Relaxed crystal structures

Ca3Mg4Au4 (Immm), relaxed in r2SCAN:
{"group": "Immm", "cell": {"a": 4.22, "b": 8.028, "c": 14.854}, "sites": [["Ca", "2a", 0, 0, 0], ["Ca", "4j", 0.5, 0, 0.3829], ["Mg", "8l", 0, 0.306, 0.3252], ["Au", "4h", 0, 0.1915, 0.5], ["Au", "4i", 0, 0, 0.2277]]}

MgAuSb (F-43m), relaxed in r2SCAN:
{"group": "F-43m", "cell": {"a": 6.474}, "sites": [["Mg", "4a", 0, 0, 0], ["Au", "4c", 0.25, 0.25, 0.25], ["Sb", "4b", 0.5, 0.5, 0.5]]}

MgPdAu4 (C2/m), relaxed in r2SCAN:
{"group": "C2/m", "cell": {"a": 4.979, "b": 8.723, "c": 4.946, "beta": 109.49}, "sites": [["Mg", "2a", 0, 0, 0], ["Pd", "2d", 0, 0.5, 0.5], ["Au", "4g", 0, 0.3359, 0], ["Au", "4h", 0, 0.164, 0.5]]}

Mg2Au5Ga (Pbam), relaxed in r2SCAN:
{"group": "Pbam", "cell": {"a": 5.655, "b": 11.214, "c": 4.311}, "sites": [["Mg", "4g", 0.1822, 0.1408, 0], ["Au", "2b", 0, 0, 0.5], ["Au", "4g", 0.1894, 0.3956, 0], ["Au", "4h", 0.0623, 0.7418, 0.5], ["Ga", "2d", 0, 0.5, 0.5]]}

Mg4Au3In (R-3m), relaxed in r2SCAN:
{"group": "R-3m", "cell": {"a": 4.706, "c": 23.078}, "sites": [["Mg", "6c", 0, 0, 0.1177], ["Mg", "6c", 0, 0, 0.3688], ["Au", "3a", 0, 0, 0], ["Au", "6c", 0, 0, 0.2439], ["In", "3b", 0, 0, 0.5]]}

Mg2Pd3Au (Cmmm), relaxed in r2SCAN:
{"group": "Cmmm", "cell": {"a": 4.142, "b": 12.428, "c": 3.679}, "sites": [["Mg", "4i", 0, 0.3404, 0], ["Pd", "2c", 0.5, 0, 0.5], ["Pd", "4j", 0, 0.1714, 0.5], ["Au", "2a", 0, 0, 0]]}

Mg2Pd3Au (P21/m), relaxed in r2SCAN:
{"group": "P2_1/m", "cell": {"a": 5.537, "b": 4.129, "c": 8.253, "beta": 88.31}, "sites": [["Mg", "2e", 0.6542, 0.25, 0.5937], ["Mg", "2e", 0.1706, 0.25, 0.901], ["Au", "2e", 0.0809, 0.25, 0.2382], ["Pd", "2e", 0.5795, 0.25, 0.2628], ["Pd", "2e", 0.1497, 0.25, 0.5746], ["Pd", "2e", 0.6504, 0.25, 0.9242]]}
